Relaxed structures from a DFT study of the C54 TiSi2(001) / 7.7 C atoms per nm² / bcc Mo(110) junction

They can include metastable forms and reference structures, such as a clean host or a free molecule. Learned potentials proposed many of the starting structures, and made any amorphous part.

The stack (C6Mo54Si40Ti20), relaxed in r2SCAN under constraints:
120
Lattice="8.2254 0 0 0.3278 9.4739 0 0 0 34" pbc="T T F"
Si 0.713 1.214 6.5
Si 3.481 1.155 6.5
Ti 6.21 1.184 6.507
Si 7.676 3.523 6.5
Ti 2.179 3.553 6.507
Si 4.908 3.582 6.5
Si 3.645 5.892 6.5
Ti 6.374 5.921 6.507
Si 0.877 5.951 6.5
Ti 2.343 8.29 6.507
Si 5.072 8.319 6.5
Si 7.84 8.26 6.5
Ti 0 0 8.623
Si 2.729 0.03 8.63
Si 1.466 2.339 8.63
Ti 4.195 2.368 8.623
Si 6.923 2.398 8.63
Ti 0.164 4.737 8.623
Si 5.661 4.707 8.63
Si 2.893 4.767 8.63
Si 1.63 7.076 8.63
Ti 4.359 7.105 8.623
Si 7.087 7.135 8.63
Si 5.824 9.444 8.63
Si 5.59 2.349 10.738
Si 6.839 0.034 10.779
Ti 0.09 2.371 10.787
Si 2.817 2.424 10.758
Si 1.552 4.697 10.796
Ti 4.284 4.745 10.78
Si 7.009 4.794 10.773
Si 2.961 7.124 10.782
Si 5.748 7.064 10.787
Ti 8.468 7.102 10.797
Si 1.703 9.41 10.759
Ti 4.427 9.458 10.768
Ti 2.078 1.201 12.829
Si 4.849 1.221 12.808
Si 7.645 1.129 12.907
Si 3.596 3.535 12.91
Ti 6.332 3.539 12.855
Ti 2.249 5.915 12.942
Si 4.986 5.967 12.926
Si 0.964 8.314 12.946
Si 3.678 8.259 12.915
Ti 6.451 8.296 12.915
Si 0.797 3.6 12.963
Si 7.749 5.883 12.953
Si 3.518 1.199 14.82
Ti 6.168 1.1 14.982
Si 5.034 3.467 14.991
Si 3.615 5.857 15.049
Si 4.96 8.445 15.036
Si 0.87 1.231 15.094
Si 7.615 3.419 15.141
Si 0.807 5.703 15.128
Si 7.809 8.358 15.092
Ti 2.342 3.494 15.155
Ti 6.324 6.044 15.159
Ti 2.272 8.211 15.19
Mo 4.659 4.704 17.101
Mo 4.109 7.312 17.102
Mo 6.206 2.324 17.189
Mo 8.227 7.003 17.185
Mo 0.391 0.124 17.306
Mo 3.337 0.889 17.255
C 6.133 6.398 17.334
Mo 6.243 8.751 17.308
Mo 1.015 2.679 17.36
C 3.051 3.222 17.368
Mo 7.392 4.589 17.416
C 2.007 7.687 17.373
Mo 2.11 5.346 17.459
C 4.312 2.733 18.031
C 2.744 8.666 18.184
C 6.804 0.854 18.404
Mo 6.491 6.521 19.468
Mo 4.98 1.325 19.601
Mo 7.922 2.232 19.593
Mo 2.723 3.139 19.553
Mo 5.688 3.955 19.643
Mo 0.544 4.871 19.635
Mo 1.449 7.449 19.587
Mo 1.885 0.638 19.723
Mo 3.596 5.721 19.705
Mo 4.385 8.331 19.664
Mo 7.496 8.937 19.812
Mo 7.251 4.405 21.823
Mo 2.053 5.267 21.849
Mo 0.398 0.095 21.891
Mo 3.412 0.988 21.858
Mo 6.438 1.814 21.872
Mo 1.217 2.708 21.874
Mo 4.246 3.531 21.851
Mo 5.083 6.12 21.859
Mo 8.104 6.943 21.877
Mo 2.891 7.857 21.873
Mo 5.908 8.691 21.891
Mo 1.893 0.525 24.084
Mo 4.914 1.386 24.084
Mo 7.935 2.247 24.084
Mo 2.73 3.109 24.084
Mo 5.751 3.97 24.084
Mo 0.547 4.831 24.084
Mo 3.568 5.692 24.084
Mo 6.588 6.554 24.084
Mo 1.384 7.415 24.084
Mo 4.405 8.276 24.084
Mo 7.426 9.138 24.084
Mo 0.383 0.094 26.301
Mo 3.404 0.956 26.301
Mo 6.425 1.817 26.301
Mo 1.22 2.678 26.301
Mo 4.241 3.539 26.301
Mo 7.262 4.401 26.301
Mo 2.057 5.262 26.301
Mo 5.078 6.123 26.301
Mo 8.099 6.984 26.301
Mo 2.894 7.846 26.301
Mo 5.915 8.707 26.301

The stack (C6Mo54Si40Ti20), relaxed in r2SCAN under constraints:
120
Lattice="8.2254 0 0 0.3278 9.4739 0 0 0 34" pbc="T T F"
Si 0.713 1.214 6.5
Si 3.481 1.155 6.5
Ti 6.21 1.184 6.507
Si 7.676 3.523 6.5
Ti 2.179 3.553 6.507
Si 4.908 3.582 6.5
Si 3.645 5.892 6.5
Ti 6.374 5.921 6.507
Si 0.877 5.951 6.5
Ti 2.343 8.29 6.507
Si 5.072 8.319 6.5
Si 7.84 8.26 6.5
Ti 0 0 8.623
Si 2.729 0.03 8.63
Si 1.466 2.339 8.63
Ti 4.195 2.368 8.623
Si 6.923 2.398 8.63
Ti 0.164 4.737 8.623
Si 5.661 4.707 8.63
Si 2.893 4.767 8.63
Si 1.63 7.076 8.63
Ti 4.359 7.105 8.623
Si 7.087 7.135 8.63
Si 5.824 9.444 8.63
Ti 4.126 0.014 10.764
Si 6.845 0.049 10.77
Ti 0.091 2.375 10.787
Si 2.809 2.412 10.772
Si 5.593 2.354 10.784
Si 1.547 4.688 10.79
Ti 4.267 4.735 10.797
Si 6.989 4.767 10.806
Si 5.734 7.049 10.766
Si 2.972 7.136 10.757
Ti 8.46 7.09 10.781
Si 1.712 9.435 10.76
Si 3.765 8.268 12.82
Ti 2.101 1.178 12.881
Si 4.859 1.226 12.882
Si 7.619 1.154 12.91
Si 3.524 3.518 12.941
Si 4.952 5.937 12.928
Ti 2.221 5.953 12.894
Ti 6.491 8.257 12.873
Si 0.932 8.352 12.87
Ti 6.302 3.541 12.98
Si 0.807 3.58 12.967
Si 7.778 5.851 12.96
Ti 2.435 8.255 14.914
Si 3.502 1.069 14.993
Si 3.508 5.842 15.039
Si 5.198 8.449 14.999
Si 0.75 0.993 15.052
Ti 6.273 1.384 15.094
Si 4.795 3.606 15.101
Ti 6.243 5.914 15.085
Si 7.783 8.253 15.142
Ti 2.179 3.402 15.203
Si 7.79 3.701 15.163
Si 0.871 6.037 15.174
Mo 4.212 7.383 16.997
Mo 0.161 2.142 17.169
Mo 4.303 2.1 17.171
Mo 1.264 7.838 17.217
Mo 6.424 9.297 17.229
Mo 2.298 0.573 17.283
C 6.35 1.811 17.349
C 5.377 5.735 17.282
C 2.131 2.995 17.378
Mo 6.341 3.935 17.397
Mo 3.612 4.65 17.431
Mo 7.135 6.697 17.438
Mo 0.884 4.877 17.45
C 2.45 6.401 18.037
C 4.535 9.186 18.158
C 7.897 8.457 18.447
Mo 6.707 1.806 19.539
Mo 1.64 2.683 19.485
Mo 5.402 5.984 19.548
Mo 3.179 7.874 19.534
Mo 0.644 0.116 19.624
Mo 7.653 4.337 19.686
Mo 6.154 8.588 19.719
Mo 3.716 0.975 19.8
Mo 4.618 3.452 19.784
Mo 2.464 5.199 19.837
Mo 0.274 6.879 19.757
Mo 2.205 0.496 21.869
Mo 5.265 1.319 21.918
Mo 8.276 2.204 21.852
Mo 3.06 3.069 21.938
Mo 6.104 3.92 21.882
Mo 0.892 4.759 21.917
Mo 3.924 5.666 21.918
Mo 6.929 6.504 21.879
Mo 1.722 7.387 21.906
Mo 4.72 8.212 21.909
Mo 7.756 9.102 21.881
Mo 0.723 0.046 24.114
Mo 3.744 0.908 24.114
Mo 6.765 1.769 24.114
Mo 1.56 2.63 24.114
Mo 4.581 3.491 24.114
Mo 7.602 4.353 24.114
Mo 2.398 5.214 24.114
Mo 5.418 6.075 24.114
Mo 8.439 6.936 24.114
Mo 3.235 7.798 24.114
Mo 6.256 8.659 24.114
Mo 2.234 0.477 26.33
Mo 5.254 1.338 26.33
Mo 8.275 2.2 26.33
Mo 3.071 3.061 26.33
Mo 6.092 3.922 26.33
Mo 0.887 4.783 26.33
Mo 3.908 5.645 26.33
Mo 6.929 6.506 26.33
Mo 1.724 7.367 26.33
Mo 4.745 8.228 26.33
Mo 7.766 9.09 26.33

The stack (C6Mo54Si40Ti20), relaxed in r2SCAN under constraints:
120
Lattice="8.2254 0 0 0.3278 9.4739 0 0 0 34" pbc="T T F"
Si 0.713 1.214 6.5
Si 3.481 1.155 6.5
Ti 6.21 1.184 6.507
Si 7.676 3.523 6.5
Ti 2.179 3.553 6.507
Si 4.908 3.582 6.5
Si 3.645 5.892 6.5
Ti 6.374 5.921 6.507
Si 0.877 5.951 6.5
Ti 2.343 8.29 6.507
Si 5.072 8.319 6.5
Si 7.84 8.26 6.5
Ti 0 0 8.623
Si 2.729 0.03 8.63
Si 1.466 2.339 8.63
Ti 4.195 2.368 8.623
Si 6.923 2.398 8.63
Ti 0.164 4.737 8.623
Si 5.661 4.707 8.63
Si 2.893 4.767 8.63
Si 1.63 7.076 8.63
Ti 4.359 7.105 8.623
Si 7.087 7.135 8.63
Si 5.824 9.444 8.63
Si 6.846 0.04 10.776
Ti 0.09 2.37 10.793
Si 2.823 2.431 10.768
Si 5.595 2.351 10.759
Si 1.548 4.691 10.798
Ti 4.279 4.743 10.783
Si 7.002 4.778 10.787
Si 2.964 7.123 10.773
Si 5.743 7.054 10.781
Ti 8.463 7.098 10.788
Si 1.7 9.417 10.759
Ti 4.435 9.465 10.77
Ti 2.091 1.204 12.828
Si 4.859 1.218 12.84
Si 7.634 1.139 12.921
Si 3.612 3.54 12.937
Ti 6.332 3.53 12.913
Ti 2.246 5.927 12.926
Si 7.745 5.877 12.948
Si 4.987 5.953 12.935
Si 0.951 8.313 12.912
Si 3.693 8.253 12.893
Ti 6.444 8.287 12.889
Si 0.797 3.602 12.982
Si 3.52 1.201 14.849
Si 0.876 1.297 15.047
Si 3.585 5.867 15.049
Si 7.741 8.269 15.031
Si 4.981 8.434 15.017
Ti 6.194 1.098 15.063
Si 5.052 3.433 15.084
Si 0.784 5.702 15.112
Ti 2.296 8.255 15.105
Ti 2.327 3.522 15.169
Si 7.628 3.481 15.233
Ti 6.306 5.993 15.169
Mo 0.649 9.424 16.995
Mo 4.554 4.702 17.111
Mo 4.026 7.343 17.095
Mo 8.1 6.965 17.22
Mo 3.243 0.918 17.294
C 1.928 7.698 17.33
Mo 0.84 2.689 17.383
C 2.901 3.264 17.366
C 6.009 6.433 17.364
Mo 6.079 8.796 17.35
Mo 6.138 2.124 17.473
Mo 7.208 4.587 17.543
Mo 1.979 5.428 17.465
C 4.145 2.785 18.055
C 2.605 8.704 18.187
C 7.975 1.257 18.414
Mo 6.345 6.722 19.497
Mo 1.595 0.795 19.621
Mo 2.548 3.334 19.567
Mo 1.246 7.609 19.598
Mo 7.247 9.373 19.637
Mo 4.693 1.499 19.731
Mo 5.492 4.146 19.718
Mo 0.381 5.072 19.682
Mo 3.427 5.887 19.723
Mo 4.198 8.497 19.674
Mo 7.671 2.638 19.861
Mo 7.878 7.208 21.844
Mo 0.158 0.303 21.886
Mo 3.167 1.169 21.873
Mo 6.197 2.025 21.935
Mo 1.027 2.905 21.91
Mo 4.024 3.742 21.897
Mo 7.027 4.669 21.908
Mo 1.85 5.488 21.88
Mo 4.874 6.344 21.883
Mo 2.665 8.074 21.872
Mo 5.712 8.89 21.894
Mo 1.675 0.744 24.108
Mo 4.696 1.605 24.108
Mo 7.717 2.466 24.108
Mo 2.512 3.328 24.108
Mo 5.533 4.189 24.108
Mo 0.328 5.05 24.108
Mo 3.349 5.912 24.108
Mo 6.37 6.773 24.108
Mo 1.166 7.634 24.108
Mo 4.186 8.495 24.108
Mo 7.207 9.357 24.108
Mo 0.165 0.313 26.324
Mo 3.185 1.175 26.324
Mo 6.206 2.036 26.324
Mo 1.002 2.897 26.324
Mo 4.023 3.758 26.324
Mo 7.043 4.62 26.324
Mo 1.839 5.481 26.324
Mo 4.86 6.342 26.324
Mo 7.881 7.203 26.324
Mo 2.676 8.065 26.324
Mo 5.697 8.926 26.324

The stack (C6Mo54Si40Ti20), relaxed in r2SCAN under constraints:
120
Lattice="8.2254 0 0 0.3278 9.4739 0 0 0 34" pbc="T T F"
Si 0.713 1.214 6.5
Si 3.481 1.155 6.5
Ti 6.21 1.184 6.507
Si 7.676 3.523 6.5
Ti 2.179 3.553 6.507
Si 4.908 3.582 6.5
Si 3.645 5.892 6.5
Ti 6.374 5.921 6.507
Si 0.877 5.951 6.5
Ti 2.343 8.29 6.507
Si 5.072 8.319 6.5
Si 7.84 8.26 6.5
Ti 0 0 8.623
Si 2.729 0.03 8.63
Si 1.466 2.339 8.63
Ti 4.195 2.368 8.623
Si 6.923 2.398 8.63
Ti 0.164 4.737 8.623
Si 5.661 4.707 8.63
Si 2.893 4.767 8.63
Si 1.63 7.076 8.63
Ti 4.359 7.105 8.623
Si 7.087 7.135 8.63
Si 5.824 9.444 8.63
Si 2.831 2.44 10.749
Si 5.599 2.36 10.745
Si 1.699 9.399 10.742
Si 6.834 0.02 10.781
Ti 0.091 2.368 10.78
Si 1.56 4.706 10.804
Ti 4.29 4.749 10.791
Si 7.005 4.793 10.797
Si 2.957 7.118 10.793
Si 5.747 7.053 10.809
Ti 8.462 7.096 10.796
Ti 4.428 9.459 10.759
Ti 2.073 1.195 12.775
Si 4.883 1.212 12.796
Si 7.619 1.145 12.891
Si 3.598 3.544 12.911
Ti 6.309 3.542 12.911
Si 0.781 3.603 12.93
Si 3.714 8.241 12.896
Si 0.938 8.311 12.912
Ti 2.274 5.912 12.991
Si 7.766 5.883 12.982
Si 4.979 5.959 12.998
Ti 6.443 8.29 12.95
Si 3.487 1.076 14.713
Ti 6.178 1.064 14.991
Si 0.872 1.346 14.952
Ti 2.271 8.322 15.046
Si 5.026 3.446 15.126
Ti 2.311 3.546 15.069
Si 7.827 8.291 15.125
Si 7.623 3.457 15.155
Si 0.911 5.846 15.188
Si 3.623 5.989 15.248
Ti 6.397 6.005 15.192
Si 4.938 8.292 15.181
Mo 0.209 0.294 17.043
Mo 3.663 1.607 17.054
Mo 6.41 2.338 17.246
Mo 1.25 2.699 17.34
Mo 4.684 4.694 17.271
Mo 0.275 7.06 17.292
C 6.331 6.309 17.434
Mo 6.052 8.61 17.421
Mo 7.559 4.559 17.468
Mo 2.138 5.152 17.465
Mo 3.273 7.77 17.453
C 5.13 6.695 18.177
C 4.255 9.457 18.292
C 6.873 0.715 18.391
C 4.709 2.837 18.36
C 1.433 8.486 18.375
Mo 2.206 0.416 19.49
Mo 5.201 1.137 19.624
Mo 8.151 2.098 19.623
Mo 2.995 3.047 19.584
Mo 6.842 6.393 19.644
Mo 0.788 4.679 19.744
Mo 7.906 8.834 19.746
Mo 5.985 3.815 19.759
Mo 3.843 5.574 19.756
Mo 1.748 7.103 19.873
Mo 4.722 8.057 19.884
Mo 3.69 0.809 21.912
Mo 6.73 1.641 21.913
Mo 1.512 2.489 21.885
Mo 4.527 3.351 21.935
Mo 7.566 4.219 21.936
Mo 6.233 8.537 21.95
Mo 1.035 9.4 21.941
Mo 2.363 5.041 21.964
Mo 5.385 5.926 21.965
Mo 8.388 6.78 21.992
Mo 3.189 7.686 21.993
Mo 2.195 0.341 24.164
Mo 5.216 1.202 24.164
Mo 8.237 2.064 24.164
Mo 3.032 2.925 24.164
Mo 6.053 3.786 24.164
Mo 0.848 4.647 24.164
Mo 3.869 5.509 24.164
Mo 6.89 6.37 24.164
Mo 1.686 7.231 24.164
Mo 4.706 8.092 24.164
Mo 7.727 8.954 24.164
Mo 3.705 0.772 26.381
Mo 6.726 1.633 26.381
Mo 1.522 2.494 26.381
Mo 4.542 3.356 26.381
Mo 7.563 4.217 26.381
Mo 2.359 5.078 26.381
Mo 5.38 5.939 26.381
Mo 8.4 6.801 26.381
Mo 3.196 7.662 26.381
Mo 6.217 8.523 26.381
Mo 1.012 9.384 26.381

The stack (C6Mo53Si40Ti20), relaxed in r2SCAN under constraints:
119
Lattice="8.2254 0 0 0.3278 9.4739 0 0 0 34" pbc="T T F"
Si 0.713 1.214 6.5
Si 3.481 1.155 6.5
Ti 6.21 1.184 6.507
Si 7.676 3.523 6.5
Ti 2.179 3.553 6.507
Si 4.908 3.582 6.5
Si 3.645 5.892 6.5
Ti 6.374 5.921 6.507
Si 0.877 5.951 6.5
Ti 2.343 8.29 6.507
Si 5.072 8.319 6.5
Si 7.84 8.26 6.5
Ti 0 0 8.623
Si 2.729 0.03 8.63
Si 1.466 2.339 8.63
Ti 4.195 2.368 8.623
Si 6.923 2.398 8.63
Ti 0.164 4.737 8.623
Si 5.661 4.707 8.63
Si 2.893 4.767 8.63
Si 1.63 7.076 8.63
Ti 4.359 7.105 8.623
Si 7.087 7.135 8.63
Si 5.824 9.444 8.63
Si 5.583 2.333 10.745
Si 1.706 9.417 10.747
Si 6.832 0.028 10.761
Ti 0.092 2.378 10.782
Si 2.822 2.433 10.76
Si 1.557 4.704 10.802
Ti 4.281 4.735 10.817
Si 7.014 4.793 10.777
Ti 0.246 7.103 10.789
Si 2.959 7.123 10.789
Si 5.749 7.06 10.785
Ti 4.426 9.458 10.763
Ti 2.071 1.203 12.812
Si 4.798 1.227 12.812
Ti 6.287 3.548 12.848
Si 7.621 1.14 12.865
Si 7.762 5.893 12.936
Si 1 8.315 12.922
Si 3.707 8.25 12.907
Ti 6.454 8.308 12.907
Si 3.535 3.533 13.023
Si 0.803 3.599 12.959
Ti 2.27 5.906 12.968
Si 4.985 5.981 12.956
Si 3.416 1.247 14.839
Ti 6.174 1.141 14.927
Si 0.74 1.176 14.994
Si 7.604 3.448 15.004
Si 7.912 8.445 15.042
Si 5.008 8.498 15.046
Si 5.041 3.494 15.081
Si 0.878 5.796 15.109
Si 3.686 5.728 15.155
Ti 6.395 6.112 15.154
Ti 2.354 8.19 15.17
Ti 2.134 3.459 15.397
Mo 6.495 2.38 17.119
Mo 4.376 7.335 17.124
Mo 3.868 0.882 17.177
Mo 7.879 4.586 17.212
Mo 0.249 7.193 17.151
Mo 0.862 0.288 17.337
Mo 4.979 4.739 17.252
C 6.438 6.347 17.28
C 2.285 7.847 17.333
Mo 6.536 8.885 17.263
Mo 2.339 5.563 17.394
C 1.43 3.679 17.997
C 4.733 2.709 18.091
C 3.07 8.824 18.12
C 7.282 0.971 18.294
Mo 3.094 3.228 19.217
Mo 0.239 2.408 19.323
Mo 6.839 6.549 19.362
Mo 5.449 1.384 19.604
Mo 6.088 3.985 19.597
Mo 0.88 5.062 19.64
Mo 1.827 7.555 19.555
Mo 4.773 8.405 19.607
Mo 2.318 0.729 19.689
Mo 3.916 5.817 19.671
Mo 7.878 9.025 19.713
Mo 0.788 0.201 21.812
Mo 3.821 1.075 21.808
Mo 6.858 1.889 21.793
Mo 1.623 2.804 21.771
Mo 4.628 3.615 21.771
Mo 7.641 4.473 21.758
Mo 2.454 5.339 21.787
Mo 5.471 6.196 21.784
Mo 0.267 7.051 21.817
Mo 3.287 7.95 21.82
Mo 6.314 8.755 21.82
Mo 2.29 0.61 24.014
Mo 5.311 1.472 24.014
Mo 0.106 2.333 24.014
Mo 3.127 3.194 24.014
Mo 6.148 4.055 24.014
Mo 0.943 4.917 24.014
Mo 3.964 5.778 24.014
Mo 6.985 6.639 24.014
Mo 1.78 7.5 24.014
Mo 4.801 8.362 24.014
Mo 7.822 9.223 24.014
Mo 0.779 0.18 26.23
Mo 3.8 1.041 26.23
Mo 6.821 1.902 26.23
Mo 1.616 2.763 26.23
Mo 4.637 3.625 26.23
Mo 7.658 4.486 26.23
Mo 2.454 5.347 26.23
Mo 5.474 6.208 26.23
Mo 0.27 7.07 26.23
Mo 3.291 7.931 26.23
Mo 6.312 8.792 26.23

The stack (C6Mo53Si40Ti20), relaxed in r2SCAN under constraints:
119
Lattice="8.2254 0 0 0.3278 9.4739 0 0 0 34" pbc="T T F"
Si 0.713 1.214 6.5
Si 3.481 1.155 6.5
Ti 6.21 1.184 6.507
Si 7.676 3.523 6.5
Ti 2.179 3.553 6.507
Si 4.908 3.582 6.5
Si 3.645 5.892 6.5
Ti 6.374 5.921 6.507
Si 0.877 5.951 6.5
Ti 2.343 8.29 6.507
Si 5.072 8.319 6.5
Si 7.84 8.26 6.5
Ti 0 0 8.623
Si 2.729 0.03 8.63
Si 1.466 2.339 8.63
Ti 4.195 2.368 8.623
Si 6.923 2.398 8.63
Ti 0.164 4.737 8.623
Si 5.661 4.707 8.63
Si 2.893 4.767 8.63
Si 1.63 7.076 8.63
Ti 4.359 7.105 8.623
Si 7.087 7.135 8.63
Si 5.824 9.444 8.63
Si 5.586 2.326 10.741
Si 6.829 0.013 10.762
Ti 0.096 2.379 10.768
Si 2.817 2.422 10.773
Si 1.571 4.715 10.784
Ti 4.284 4.734 10.785
Si 7.012 4.8 10.776
Si 2.96 7.124 10.789
Si 5.742 7.05 10.799
Ti 8.464 7.099 10.792
Si 1.703 9.418 10.773
Ti 4.426 9.461 10.772
Si 7.611 1.138 12.837
Si 4.814 1.226 12.844
Ti 6.324 3.536 12.837
Ti 2.103 1.188 12.868
Si 3.589 3.529 12.945
Si 0.849 3.589 12.914
Si 3.689 8.241 12.909
Si 0.934 8.316 12.931
Ti 6.446 8.285 12.921
Ti 2.259 5.926 12.964
Si 4.963 5.942 12.964
Si 7.784 5.88 12.978
Ti 6.199 1.157 14.93
Si 3.527 1 14.999
Si 0.746 1.309 14.995
Si 5.112 3.585 14.98
Si 7.713 3.596 14.954
Ti 2.21 8.336 15.116
Si 4.939 8.262 15.115
Si 7.777 8.317 15.119
Ti 2.307 3.489 15.205
Si 0.887 5.759 15.205
Si 3.58 6.018 15.188
Ti 6.391 5.996 15.152
Mo 7.761 0.718 17.143
Mo 4.893 2.045 17.061
Mo 4.581 4.733 17.109
Mo 2.215 1.143 17.19
Mo 0.27 7.112 17.228
C 2.925 3.16 17.276
Mo 6.09 8.441 17.3
Mo 7.37 4.152 17.382
C 6.381 6.126 17.354
Mo 3.336 7.695 17.425
Mo 2.012 5.036 17.483
C 4.028 0.15 18.047
C 1.421 8.784 17.993
C 5.172 6.586 18.112
C 6.745 2.256 18.191
Mo 3.08 2.979 19.352
Mo 6.912 6.337 19.514
Mo 2.352 0.27 19.631
Mo 5.423 1.097 19.574
Mo 0.146 2.054 19.576
Mo 5.998 3.717 19.619
Mo 3.901 5.556 19.644
Mo 7.946 8.864 19.61
Mo 0.814 4.641 19.658
Mo 1.743 7.187 19.651
Mo 4.818 8.099 19.719
Mo 3.819 0.768 21.83
Mo 6.834 1.608 21.82
Mo 1.628 2.464 21.809
Mo 4.613 3.321 21.817
Mo 7.625 4.183 21.813
Mo 2.441 5.03 21.83
Mo 5.465 5.899 21.831
Mo 0.249 6.766 21.841
Mo 6.333 8.479 21.836
Mo 1.119 9.364 21.846
Mo 3.285 7.635 21.867
Mo 2.288 0.311 24.047
Mo 5.308 1.172 24.047
Mo 0.104 2.034 24.047
Mo 3.125 2.895 24.047
Mo 6.146 3.756 24.047
Mo 0.941 4.617 24.047
Mo 3.962 5.479 24.047
Mo 6.983 6.34 24.047
Mo 1.778 7.201 24.047
Mo 4.799 8.062 24.047
Mo 7.82 8.924 24.047
Mo 3.798 0.742 26.264
Mo 6.819 1.603 26.264
Mo 1.614 2.464 26.264
Mo 4.635 3.326 26.264
Mo 7.656 4.187 26.264
Mo 2.451 5.048 26.264
Mo 5.472 5.909 26.264
Mo 0.268 6.771 26.264
Mo 3.289 7.632 26.264
Mo 6.309 8.493 26.264
Mo 1.105 9.354 26.264

The stack (C6Mo54Si40Ti20), relaxed in r2SCAN under constraints:
120
Lattice="8.2254 0 0 0.3278 9.4739 0 0 0 34" pbc="T T F"
Si 0.713 1.214 6.5
Si 3.481 1.155 6.5
Ti 6.21 1.184 6.507
Si 7.676 3.523 6.5
Ti 2.179 3.553 6.507
Si 4.908 3.582 6.5
Si 3.645 5.892 6.5
Ti 6.374 5.921 6.507
Si 0.877 5.951 6.5
Ti 2.343 8.29 6.507
Si 5.072 8.319 6.5
Si 7.84 8.26 6.5
Ti 0 0 8.623
Si 2.729 0.03 8.63
Si 1.466 2.339 8.63
Ti 4.195 2.368 8.623
Si 6.923 2.398 8.63
Ti 0.164 4.737 8.623
Si 5.661 4.707 8.63
Si 2.893 4.767 8.63
Si 1.63 7.076 8.63
Ti 4.359 7.105 8.623
Si 7.087 7.135 8.63
Si 5.824 9.444 8.63
Si 2.804 2.42 10.75
Si 1.714 9.43 10.744
Si 6.842 0.047 10.755
Si 5.588 2.345 10.783
Ti 0.094 2.388 10.765
Si 1.562 4.713 10.793
Ti 4.279 4.742 10.801
Si 6.992 4.776 10.796
Si 5.741 7.041 10.776
Si 2.964 7.13 10.791
Ti 8.455 7.085 10.782
Ti 4.439 9.471 10.773
Ti 2.123 1.167 12.84
Si 4.804 1.239 12.891
Si 7.646 1.17 12.85
Si 3.513 3.531 12.909
Ti 6.292 3.541 12.946
Si 0.789 3.603 12.924
Si 3.776 8.238 12.907
Si 0.952 8.319 12.851
Ti 6.439 8.31 12.862
Ti 2.24 5.934 12.962
Si 5.004 5.936 12.985
Si 7.733 5.877 12.971
Si 0.829 1.051 14.949
Si 7.835 8.291 14.899
Ti 6.301 1.19 14.954
Si 4.708 3.414 15.038
Ti 2.317 8.19 14.997
Si 3.425 1.077 15.09
Si 7.795 3.444 15.101
Ti 2.132 3.586 15.126
Si 3.598 5.936 15.145
Si 5.178 8.401 15.104
Si 0.808 6.009 15.189
Ti 6.348 5.855 15.253
Mo 6.146 3.295 17.05
Mo 5.288 0.625 17.22
Mo 0.211 1.818 17.174
Mo 2.711 9.356 17.203
Mo 3.181 2.38 17.337
Mo 4.094 4.701 17.268
Mo 8.263 4.797 17.271
Mo 5.011 7.273 17.314
Mo 8.113 7.966 17.326
C 6.188 5.457 17.409
Mo 2.144 6.423 17.405
C 0.623 0.071 18.275
C 1.388 3.059 18.296
C 6.304 8.538 18.344
C 6.6 1.879 18.392
C 3.295 7.852 18.441
Mo 5.845 4.885 19.531
Mo 7.169 0.343 19.573
Mo 4.9 2.326 19.613
Mo 4.517 9.117 19.612
Mo 1.866 1.35 19.685
Mo 7.917 3.133 19.682
Mo 2.687 3.996 19.669
Mo 0.644 5.729 19.728
Mo 1.586 8.174 19.738
Mo 3.695 6.384 19.84
Mo 6.739 7.249 19.88
Mo 5.652 0.076 21.905
Mo 0.437 0.921 21.898
Mo 3.449 1.791 21.884
Mo 6.465 2.637 21.893
Mo 1.27 3.499 21.92
Mo 4.311 4.335 21.937
Mo 2.988 8.692 21.944
Mo 7.338 5.178 21.953
Mo 2.124 6.082 21.967
Mo 5.157 6.942 21.957
Mo 8.191 7.817 21.966
Mo 7.166 0.482 24.147
Mo 1.962 1.343 24.147
Mo 4.983 2.205 24.147
Mo 8.004 3.066 24.147
Mo 2.799 3.927 24.147
Mo 5.82 4.788 24.147
Mo 0.615 5.65 24.147
Mo 3.636 6.511 24.147
Mo 6.657 7.372 24.147
Mo 1.453 8.233 24.147
Mo 4.473 9.095 24.147
Mo 5.656 0.051 26.364
Mo 0.452 0.913 26.364
Mo 3.472 1.774 26.364
Mo 6.493 2.635 26.364
Mo 1.289 3.496 26.364
Mo 4.31 4.358 26.364
Mo 7.33 5.219 26.364
Mo 2.126 6.08 26.364
Mo 5.147 6.941 26.364
Mo 8.168 7.803 26.364
Mo 2.963 8.664 26.364
